Relaxed structures from a DFT study of these cases, among others:
- a bilayer of PtSSe (S-Pt-Se from the bottom) on H-MoTe2 in AbA BaC stacking; sites lettered from the bottom, anions in capitals, strained to a common lattice
- a bilayer of PtSSe (S-Pt-Se from the bottom) on H-MoTe2 in AbA CbA stacking; sites lettered from the bottom, anions in capitals, strained to a common lattice
- a bilayer of PtSSe (S-Pt-Se from the bottom) on H-MoTe2 midway between AbA BaC and AbA CbA stacking; sites lettered from the bottom, anions in capitals, strained to a common lattice
- a bilayer of PtSSe (S-Pt-Se from the bottom) on H-MoTe2 in AbA AcB stacking; sites lettered from the bottom, anions in capitals, strained to a common lattice
- a bilayer of PtSSe (S-Pt-Se from the bottom) on H-MoTe2 sliding from AbA BaC to AbA CbA stacking; sites lettered from the bottom, anions in capitals, strained to a common lattice
- a bilayer of PtSSe (S-Pt-Se from the bottom) on H-MoTe2 with its upper layer shifted 1/6 of the cell's long diagonal from AbA AcB stacking; sites lettered from the bottom, anions in capitals, strained to a common lattice
- a bilayer of PtSSe (S-Pt-Se from the bottom) on H-MoTe2 with its upper layer shifted 5/12 of the cell's long diagonal from AbA AcB stacking; sites lettered from the bottom, anions in capitals, strained to a common lattice
- a bilayer of PtSSe (S-Pt-Se from the bottom) on H-MoTe2 with its upper layer shifted 7/12 of the cell's long diagonal from AbA AcB stacking; sites lettered from the bottom, anions in capitals, strained to a common lattice

They can include metastable forms, forms that only their symmetry keeps from distorting, and reference structures, such as a clean host or a free molecule. Many lattices were held, and may come from another functional.

A free-standing sheet (1 Pt, 1 S and 1 Se atoms), relaxed in r2SCAN+rVV10 with the lattice free:
3
Lattice="3.1233 -1.8033 0 3.1233 1.8033 0 0 0 17" pbc="T T F"
S 0 0 7.211
Pt 2.082 0 8.437
Se 4.164 0 9.789

A free-standing sheet (1 Pt, 1 S and 1 Se atoms), relaxed in r2SCAN+rVV10:
3
Lattice="3.1452 -1.8033 0 3.1452 1.8033 0 0 0 17" pbc="T T F"
S 0.004 0 7.218
Pt 2.097 0 8.438
Se 4.189 0 9.782

A free-standing sheet (1 Pt, 1 S and 1 Se atoms), relaxed in r2SCAN+rVV10:
3
Lattice="3.0927 -1.7856 0 3.0927 1.7856 0 0 0 17" pbc="T T F"
S 0 0 7.192
Pt 2.062 0 8.435
Se 4.124 0 9.809

A free-standing sheet (1 Mo, 1 Pt, 1 S, 1 Se and 2 Te atoms), relaxed in r2SCAN+rVV10:
6
Lattice="3.0927 -1.7856 0 3.0927 1.7856 0 0 0 24" pbc="T T F"
Te 0 0 6.941
Mo 2.062 0 8.726
Te 0 0 10.513
S 0 0 14.44
Pt 4.124 0 15.685
Se 2.062 0 17.059

A free-standing sheet (1 Mo, 1 Pt, 1 S, 1 Se and 2 Te atoms), relaxed in r2SCAN+rVV10 with the layers' lateral shift held:
6
Lattice="3.0927 -1.7856 0 3.0927 1.7856 0 0 0 24" pbc="T T F"
Te 0.004 0 7.091
Mo 2.062 0 8.876
Te 6.181 0 10.663
S 1.034 0 14.291
Pt 5.153 0 15.534
Se 3.091 0 16.91

A free-standing sheet (1 Mo, 1 Pt, 1 S, 1 Se and 2 Te atoms), relaxed in r2SCAN+rVV10:
6
Lattice="3.0927 -1.7856 0 3.0927 1.7856 0 0 0 24" pbc="T T F"
Te 0 0 7.288
Mo 2.062 0 9.072
Te 0 0 10.86
S 2.062 0 14.093
Pt 0 0 15.337
Se 4.124 0 16.714

A free-standing sheet (1 Mo, 1 Pt, 1 S, 1 Se and 2 Te atoms), relaxed in r2SCAN+rVV10 with the layers' lateral shift held:
6
Lattice="3.0927 -1.7856 0 3.0927 1.7856 0 0 0 24" pbc="T T F"
Te 6.184 0 7.263
Mo 2.062 0 9.047
Te 0.001 0 10.834
S 2.576 0 14.119
Pt 0.515 0 15.362
Se 4.64 0 16.739

A free-standing sheet (1 Mo, 1 Pt, 1 S, 1 Se and 2 Te atoms), relaxed in r2SCAN+rVV10 with the layers' lateral shift held:
6
Lattice="3.0927 -1.7856 0 3.0927 1.7856 0 0 0 24" pbc="T T F"
Te 0 0 7.238
Mo 2.063 0 9.023
Te 0 0 10.81
S 3.093 0 14.144
Pt 1.03 0 15.386
Se 5.155 0 16.763

A free-standing sheet (1 Mo, 1 Pt, 1 S, 1 Se and 2 Te atoms), relaxed in r2SCAN+rVV10 with the layers' lateral shift held:
6
Lattice="3.0927 -1.7856 0 3.0927 1.7856 0 0 0 24" pbc="T T F"
Te 0.002 0 7.278
Mo 2.063 0 9.063
Te 6.183 0 10.848
S 3.61 0 14.106
Pt 1.544 0 15.346
Se 5.67 0 16.725

A free-standing sheet (1 Mo, 1 Pt, 1 S, 1 Se and 2 Te atoms), relaxed in r2SCAN+rVV10:
6
Lattice="3.0927 -1.7856 0 3.0927 1.7856 0 0 0 24" pbc="T T F"
Te 0 0 7.328
Mo 2.062 0 9.114
Te 0 0 10.898
S 4.124 0 14.056
Pt 2.062 0 15.294
Se 0 0 16.674

A free-standing sheet (1 Mo, 1 Pt, 1 S, 1 Se and 2 Te atoms), relaxed in r2SCAN+rVV10 with the layers' lateral shift held:
6
Lattice="3.0927 -1.7856 0 3.0927 1.7856 0 0 0 24" pbc="T T F"
Te 6.182 0 7.083
Mo 2.061 0 8.868
Te 0.004 0 10.655
S 5.151 0 14.299
Pt 3.095 0 15.542
Se 1.032 0 16.918

A free-standing sheet (1 Pt, 1 S and 1 Se atoms), relaxed in rev-vdW-DF2 with the lattice free:
3
Lattice="3.1418 -1.8139 0 3.1418 1.8139 0 0 0 17" pbc="T T F"
S 0 0 7.209
Pt 2.095 0 8.434
Se 4.189 0 9.794

A free-standing sheet (1 Pt, 1 S and 1 Se atoms), relaxed in rev-vdW-DF2:
3
Lattice="3.1198 -1.8139 0 3.1198 1.8139 0 0 0 17" pbc="T T F"
S 6.235 0 7.201
Pt 2.079 0 8.433
Se 4.165 0 9.8

A free-standing sheet (1 Pt, 1 S and 1 Se atoms), relaxed in rev-vdW-DF2:
3
Lattice="3.1638 -1.8139 0 3.1638 1.8139 0 0 0 17" pbc="T T F"
S 0.004 0 7.215
Pt 2.11 0 8.434
Se 4.214 0 9.785

A free-standing sheet (1 Mo and 2 Te atoms), relaxed in rev-vdW-DF2:
3
Lattice="3.094 -1.7863 0 3.094 1.7863 0 0 0 18" pbc="T T F"
Te 0 0 7.203
Mo 2.063 0 9
Te 0 0 10.797

A free-standing sheet (1 Pt, 1 S and 1 Se atoms), relaxed in rev-vdW-DF2:
3
Lattice="3.094 -1.7863 0 3.094 1.7863 0 0 0 17" pbc="T T F"
S 0 0 7.177
Pt 2.063 0 8.431
Se 4.125 0 9.825

A free-standing sheet (1 Mo, 1 Pt, 1 S, 1 Se and 2 Te atoms), relaxed in rev-vdW-DF2:
6
Lattice="3.094 -1.7863 0 3.094 1.7863 0 0 0 24" pbc="T T F"
Te 0 0 6.968
Mo 2.063 0 8.765
Te 0 0 10.564
S 0 0 14.381
Pt 4.125 0 15.637
Se 2.063 0 17.033

A free-standing sheet (1 Mo, 1 Pt, 1 S, 1 Se and 2 Te atoms), relaxed in rev-vdW-DF2 with the layers' lateral shift held:
6
Lattice="3.094 -1.7863 0 3.094 1.7863 0 0 0 24" pbc="T T F"
Te 0.004 0 7.116
Mo 2.062 0 8.912
Te 6.184 0 10.712
S 1.035 0 14.234
Pt 5.155 0 15.488
Se 3.093 0 16.886

A free-standing sheet (1 Mo, 1 Pt, 1 S, 1 Se and 2 Te atoms), relaxed in rev-vdW-DF2:
6
Lattice="3.094 -1.7863 0 3.094 1.7863 0 0 0 24" pbc="T T F"
Te 0 0 7.315
Mo 2.063 0 9.111
Te 0 0 10.913
S 2.063 0 14.033
Pt 0 0 15.289
Se 4.125 0 16.688

A free-standing sheet (1 Mo, 1 Pt, 1 S, 1 Se and 2 Te atoms), relaxed in rev-vdW-DF2 with the layers' lateral shift held:
6
Lattice="3.094 -1.7863 0 3.094 1.7863 0 0 0 24" pbc="T T F"
Te 6.186 0 7.288
Mo 2.063 0 9.085
Te 0.001 0 10.886
S 2.577 0 14.06
Pt 0.516 0 15.315
Se 4.642 0 16.714

A free-standing sheet (1 Mo, 1 Pt, 1 S, 1 Se and 2 Te atoms), relaxed in rev-vdW-DF2 with the layers' lateral shift held:
6
Lattice="3.094 -1.7863 0 3.094 1.7863 0 0 0 24" pbc="T T F"
Te 0 0 7.274
Mo 2.064 0 9.071
Te 6.187 0 10.87
S 3.095 0 14.076
Pt 1.03 0 15.329
Se 5.157 0 16.729

A free-standing sheet (1 Mo, 1 Pt, 1 S, 1 Se and 2 Te atoms), relaxed in rev-vdW-DF2 with the layers' lateral shift held:
6
Lattice="3.094 -1.7863 0 3.094 1.7863 0 0 0 24" pbc="T T F"
Te 0.002 0 7.327
Mo 2.064 0 9.124
Te 6.185 0 10.922
S 3.612 0 14.025
Pt 1.544 0 15.274
Se 5.672 0 16.677

A free-standing sheet (1 Mo, 1 Pt, 1 S, 1 Se and 2 Te atoms), relaxed in rev-vdW-DF2:
6
Lattice="3.094 -1.7863 0 3.094 1.7863 0 0 0 24" pbc="T T F"
Te 0 0 7.396
Mo 2.063 0 9.195
Te 0 0 10.99
S 4.125 0 13.956
Pt 2.063 0 15.203
Se 0 0 16.608

A free-standing sheet (1 Mo, 1 Pt, 1 S, 1 Se and 2 Te atoms), relaxed in rev-vdW-DF2 with the layers' lateral shift held:
6
Lattice="3.094 -1.7863 0 3.094 1.7863 0 0 0 24" pbc="T T F"
Te 6.184 0 7.113
Mo 2.062 0 8.91
Te 0.004 0 10.709
S 5.153 0 14.237
Pt 3.097 0 15.49
Se 1.032 0 16.888

A free-standing sheet (1 Pt, 1 S and 1 Se atoms), relaxed in optB86b-vdW with the lattice free:
3
Lattice="3.1393 -1.8125 0 3.1393 1.8125 0 0 0 17" pbc="T T F"
S 0 0 7.208
Pt 2.093 0 8.434
Se 4.186 0 9.794

A free-standing sheet (1 Pt, 1 S and 1 Se atoms), relaxed in optB86b-vdW:
3
Lattice="3.1173 -1.8125 0 3.1173 1.8125 0 0 0 17" pbc="T T F"
S 6.23 0 7.2
Pt 2.078 0 8.433
Se 4.161 0 9.801

A free-standing sheet (1 Pt, 1 S and 1 Se atoms), relaxed in optB86b-vdW:
3
Lattice="3.1613 -1.8125 0 3.1613 1.8125 0 0 0 17" pbc="T T F"
S 0.004 0 7.214
Pt 2.108 0 8.434
Se 4.21 0 9.786

A free-standing sheet (1 Pt, 1 S and 1 Se atoms), relaxed in optB86b-vdW:
3
Lattice="3.0907 -1.7844 0 3.0907 1.7844 0 0 0 17" pbc="T T F"
S 0 0 7.176
Pt 2.06 0 8.431
Se 4.121 0 9.827

A free-standing sheet (1 Mo, 1 Pt, 1 S, 1 Se and 2 Te atoms), relaxed in optB86b-vdW:
6
Lattice="3.0907 -1.7844 0 3.0907 1.7844 0 0 0 24" pbc="T T F"
Te 0 0 6.965
Mo 2.06 0 8.762
Te 0 0 10.562
S 0 0 14.381
Pt 4.121 0 15.638
Se 2.06 0 17.036

A free-standing sheet (1 Mo, 1 Pt, 1 S, 1 Se and 2 Te atoms), relaxed in optB86b-vdW with the layers' lateral shift held:
6
Lattice="3.0907 -1.7844 0 3.0907 1.7844 0 0 0 24" pbc="T T F"
Te 0.004 0 7.111
Mo 2.06 0 8.908
Te 6.177 0 10.709
S 1.034 0 14.235
Pt 5.149 0 15.491
Se 3.089 0 16.891

A free-standing sheet (1 Mo, 1 Pt, 1 S, 1 Se and 2 Te atoms), relaxed in optB86b-vdW:
6
Lattice="3.0907 -1.7844 0 3.0907 1.7844 0 0 0 24" pbc="T T F"
Te 0 0 7.31
Mo 2.06 0 9.107
Te 0 0 10.909
S 2.06 0 14.035
Pt 0 0 15.292
Se 4.121 0 16.693

A free-standing sheet (1 Mo, 1 Pt, 1 S, 1 Se and 2 Te atoms), relaxed in optB86b-vdW with the layers' lateral shift held:
6
Lattice="3.0907 -1.7844 0 3.0907 1.7844 0 0 0 24" pbc="T T F"
Te 6.18 0 7.283
Mo 2.061 0 9.08
Te 0.001 0 10.881
S 2.575 0 14.062
Pt 0.515 0 15.319
Se 4.637 0 16.72

A free-standing sheet (1 Mo, 1 Pt, 1 S, 1 Se and 2 Te atoms), relaxed in optB86b-vdW with the layers' lateral shift held:
6
Lattice="3.0907 -1.7844 0 3.0907 1.7844 0 0 0 24" pbc="T T F"
Te 0 0 7.267
Mo 2.061 0 9.065
Te 6.181 0 10.864
S 3.091 0 14.08
Pt 1.029 0 15.334
Se 5.152 0 16.735

A free-standing sheet (1 Mo, 1 Pt, 1 S, 1 Se and 2 Te atoms), relaxed in optB86b-vdW with the layers' lateral shift held:
6
Lattice="3.0907 -1.7844 0 3.0907 1.7844 0 0 0 24" pbc="T T F"
Te 0.002 0 7.317
Mo 2.061 0 9.115
Te 6.179 0 10.913
S 3.608 0 14.031
Pt 1.543 0 15.283
Se 5.666 0 16.686

A free-standing sheet (1 Mo, 1 Pt, 1 S, 1 Se and 2 Te atoms), relaxed in optB86b-vdW:
6
Lattice="3.0907 -1.7844 0 3.0907 1.7844 0 0 0 24" pbc="T T F"
Te 0 0 7.384
Mo 2.06 0 9.182
Te 0 0 10.979
S 4.121 0 13.966
Pt 2.06 0 15.214
Se 0 0 16.62

A free-standing sheet (1 Mo, 1 Pt, 1 S, 1 Se and 2 Te atoms), relaxed in optB86b-vdW with the layers' lateral shift held:
6
Lattice="3.0907 -1.7844 0 3.0907 1.7844 0 0 0 24" pbc="T T F"
Te 6.177 0 7.108
Mo 2.06 0 8.906
Te 0.004 0 10.705
S 5.148 0 14.239
Pt 3.093 0 15.494
Se 1.031 0 16.894

A free-standing sheet (1 Pt, 1 S and 1 Se atoms), relaxed in LDA with the lattice free:
3
Lattice="3.1145 -1.7982 0 3.1145 1.7982 0 0 0 17" pbc="T T F"
S 0 0 7.244
Pt 2.076 0 8.433
Se 4.153 0 9.76

A free-standing sheet (1 Pt, 1 S and 1 Se atoms), relaxed in LDA:
3
Lattice="3.0927 -1.7982 0 3.0927 1.7982 0 0 0 17" pbc="T T F"
S 6.181 0 7.235
Pt 2.061 0 8.431
Se 4.129 0 9.766

A free-standing sheet (1 Pt, 1 S and 1 Se atoms), relaxed in LDA:
3
Lattice="3.1363 -1.7982 0 3.1363 1.7982 0 0 0 17" pbc="T T F"
S 0.004 0 7.249
Pt 2.091 0 8.432
Se 4.177 0 9.75

A free-standing sheet (1 Mo and 2 Te atoms), relaxed in LDA:
3
Lattice="3.0537 -1.7631 0 3.0537 1.7631 0 0 0 18" pbc="T T F"
Te 0 0 7.223
Mo 2.036 0 9
Te 0 0 10.777

A free-standing sheet (1 Pt, 1 S and 1 Se atoms), relaxed in LDA:
3
Lattice="3.0537 -1.7631 0 3.0537 1.7631 0 0 0 17" pbc="T T F"
S 0 0 7.201
Pt 2.036 0 8.428
Se 4.072 0 9.803

A free-standing sheet (1 Mo, 1 Pt, 1 S, 1 Se and 2 Te atoms), relaxed in LDA:
6
Lattice="3.0537 -1.7631 0 3.0537 1.7631 0 0 0 24" pbc="T T F"
Te 0 0 7.017
Mo 2.036 0 8.794
Te 0 0 10.573
S 0 0 14.378
Pt 4.072 0 15.608
Se 2.036 0 16.984

A free-standing sheet (1 Mo, 1 Pt, 1 S, 1 Se and 2 Te atoms), relaxed in LDA with the layers' lateral shift held:
6
Lattice="3.0537 -1.7631 0 3.0537 1.7631 0 0 0 24" pbc="T T F"
Te 0.004 0 7.185
Mo 2.035 0 8.962
Te 6.104 0 10.741
S 1.021 0 14.21
Pt 5.087 0 15.439
Se 3.053 0 16.817

A free-standing sheet (1 Mo, 1 Pt, 1 S, 1 Se and 2 Te atoms), relaxed in LDA:
6
Lattice="3.0537 -1.7631 0 3.0537 1.7631 0 0 0 24" pbc="T T F"
Te 0 0 7.414
Mo 2.036 0 9.19
Te 0 0 10.973
S 2.036 0 13.977
Pt 0 0 15.21
Se 4.072 0 16.59

A free-standing sheet (1 Mo, 1 Pt, 1 S, 1 Se and 2 Te atoms), relaxed in LDA with the layers' lateral shift held:
6
Lattice="3.0537 -1.7631 0 3.0537 1.7631 0 0 0 24" pbc="T T F"
Te 6.105 0 7.387
Mo 2.037 0 9.163
Te 0.001 0 10.945
S 2.544 0 14.006
Pt 0.509 0 15.237
Se 4.582 0 16.616

A free-standing sheet (1 Mo, 1 Pt, 1 S, 1 Se and 2 Te atoms), relaxed in LDA with the layers' lateral shift held:
6
Lattice="3.0537 -1.7631 0 3.0537 1.7631 0 0 0 24" pbc="T T F"
Te -0.001 0 7.373
Mo 2.037 0 9.15
Te 6.107 0 10.929
S 3.054 0 14.022
Pt 1.016 0 15.25
Se 5.09 0 16.631

A free-standing sheet (1 Mo, 1 Pt, 1 S, 1 Se and 2 Te atoms), relaxed in LDA with the layers' lateral shift held:
6
Lattice="3.0537 -1.7631 0 3.0537 1.7631 0 0 0 24" pbc="T T F"
Te 0.002 0 7.446
Mo 2.037 0 9.223
Te 6.104 0 11
S 3.565 0 13.951
Pt 1.524 0 15.175
Se 5.599 0 16.559

A free-standing sheet (1 Mo, 1 Pt, 1 S, 1 Se and 2 Te atoms), relaxed in LDA:
6
Lattice="3.0537 -1.7631 0 3.0537 1.7631 0 0 0 24" pbc="T T F"
Te 0 0 7.549
Mo 2.036 0 9.328
Te 0 0 11.101
S 4.072 0 13.849
Pt 2.036 0 15.069
Se 0 0 16.458

A free-standing sheet (1 Mo, 1 Pt, 1 S, 1 Se and 2 Te atoms), relaxed in LDA with the layers' lateral shift held:
6
Lattice="3.0537 -1.7631 0 3.0537 1.7631 0 0 0 24" pbc="T T F"
Te 6.104 0 7.178
Mo 2.036 0 8.954
Te 0.003 0 10.733
S 5.087 0 14.218
Pt 3.056 0 15.447
Se 1.018 0 16.824

A free-standing sheet (1 Mo, 1 Pt, 1 S, 1 Se and 2 Te atoms), relaxed in r2SCAN+rVV10 with the layers' lateral shift held:
6
Lattice="3.0927 -1.7856 0 3.0927 1.7856 0 0 0 24" pbc="T T F"
Te 3.092 1.781 7.173
Mo 2.062 0 8.958
Te 3.093 -1.781 10.744
S 3.093 0.443 14.208
Pt 1.03 0.449 15.45
Se 5.155 0.448 16.827
